Relaxed point defects in HgCdSe2 (P-4m2)

Each is one defect in a periodic cell, named by the atoms that it adds and removes. Nearby atoms may have rearranged, and its site needn't be the most stable one. Unless it was free, the lattice is the bulk crystal's, which may come from another functional.

One interstitial Ga atom (Cd12GaHg12Se24, charge +3), relaxed in r2SCAN+rVV10:
49
Lattice="-4.3355 -8.671 -6.1054 4.3355 -8.671 6.1054 -8.671 4.3355 6.1054" pbc="T T T"
Ga -4.316 -8.665 -3.095
Cd -6.627 -6.364 -3.053
Se -6.318 -8.671 -1.655
Se -2.31 -8.657 -1.681
Se -2.193 -13.079 -1.584
Se -6.495 -4.289 -1.523
Se -2.208 -4.254 -1.498
Hg -8.628 -4.261 0.028
Hg -4.387 -4.34 0.029
Hg -4.301 -8.674 0.268
Se -4.305 -10.911 1.545
Se -8.542 -6.478 1.507
Se 0.024 -6.431 1.542
Se -4.359 -2.169 1.519
Se -0.017 -15.335 1.595
Se -0.034 -10.936 1.561
Se -4.303 -6.453 1.578
Se -8.612 -2.14 1.569
Se 0.028 -1.994 1.593
Cd -6.469 -10.839 3.031
Cd -10.673 -6.622 3.002
Cd -2.266 -2.297 3.022
Cd -10.751 -1.981 3.016
Cd -2.196 -10.814 3.087
Cd -6.443 -6.596 3.096
Cd -2.145 -6.516 3.056
Cd -6.463 -2.143 3.072
Se -2.133 -8.658 4.539
Se 2.054 -8.674 4.477
Se -6.556 -4.354 4.502
Se -6.374 0.084 4.495
Se -6.41 -12.978 4.563
Se -6.372 -8.737 4.602
Se -2.125 -4.371 4.553
Hg -8.597 -0.317 5.742
Hg -8.634 -8.384 5.759
Hg -4.351 -4.45 5.941
Hg -0.025 -8.689 6.124
Hg 0 -4.364 6.1
Hg -4.19 -8.643 6.173
Hg -8.312 -4.362 6.417
Hg -4.568 -0.056 6.382
Se -4.325 -6.472 7.644
Se -0.013 -6.515 7.605
Se -4.249 -2.299 7.583
Cd -6.479 -6.513 9.104
Cd -2.155 -6.393 9.096
Cd -6.402 -2.197 9.075
Hg -4.374 -4.345 11.822

One interstitial Ga atom (Cd12GaHg12Se24, charge +2, atomic moments summing to 0.7 μB), loosely relaxed in r2SCAN+rVV10:
49
Lattice="-4.3355 -8.671 -6.1054 4.3355 -8.671 6.1054 -8.671 4.3355 6.1054" pbc="T T T"
Ga -4.299 -8.673 -3.043
Cd -6.635 -6.375 -3.049
Se -6.38 -8.677 -1.576
Se -2.241 -8.674 -1.561
Se -2.133 -13.099 -1.537
Se -6.534 -4.293 -1.511
Se -2.161 -4.243 -1.466
Hg -4.379 -4.303 -0.029
Hg -8.653 -4.292 0.095
Hg -4.331 -8.671 0.4
Se -4.332 -10.966 1.545
Se -0.064 -10.897 1.531
Se -8.575 -6.53 1.499
Se -0.022 -6.418 1.528
Se -4.372 -2.168 1.527
Se 0.007 -15.286 1.592
Se -4.324 -6.397 1.584
Se -8.649 -2.123 1.556
Se 0.042 -2.057 1.586
Cd -6.508 -10.856 3.03
Cd 2.111 -10.843 3.017
Cd -2.271 -2.298 3.03
Cd -2.198 -10.82 3.077
Cd -10.653 -6.641 3.063
Cd -6.481 -6.564 3.096
Cd -2.157 -6.502 3.07
Cd -6.498 -2.136 3.064
Cd -10.723 -1.997 3.104
Se -2.169 -8.661 4.547
Se 2.03 -8.664 4.5
Se -6.6 -4.339 4.511
Se -6.434 0.064 4.511
Se -6.405 -13.01 4.558
Se -6.452 -8.73 4.575
Se -2.223 -4.367 4.589
Hg -8.611 -8.636 6.036
Hg -4.461 -4.424 6.032
Hg -0.012 -4.377 5.996
Hg -8.577 -0.025 6.004
Hg -0.063 -8.676 6.143
Hg -4.282 -8.629 6.127
Hg -4.414 -0.073 6.194
Hg -8.52 -4.324 6.3
Se -0.032 -6.488 7.602
Se -4.306 -2.259 7.602
Se -4.389 -6.493 7.664
Cd -2.191 -6.447 9.088
Cd -6.477 -2.184 9.069
Hg -4.374 -4.342 11.796
